Relaxed crystal structures

Zr5TiN6 (Cmcm), relaxed in r2SCAN:
{"group": "Cmcm", "cell": {"a": 9.551, "b": 5.515, "c": 10.675}, "sites": [["Zr", "4a", 0, 0, 0], ["Zr", "8e", 0.3345, 0, 0], ["Zr", "8g", 0.3332, 0.3336, 0.25], ["Ti", "4c", 0, 0.333, 0.25], ["N", "8f", 0, 0.6637, 0.1202], ["N", "16h", 0.3349, 0.6683, 0.1205]]}
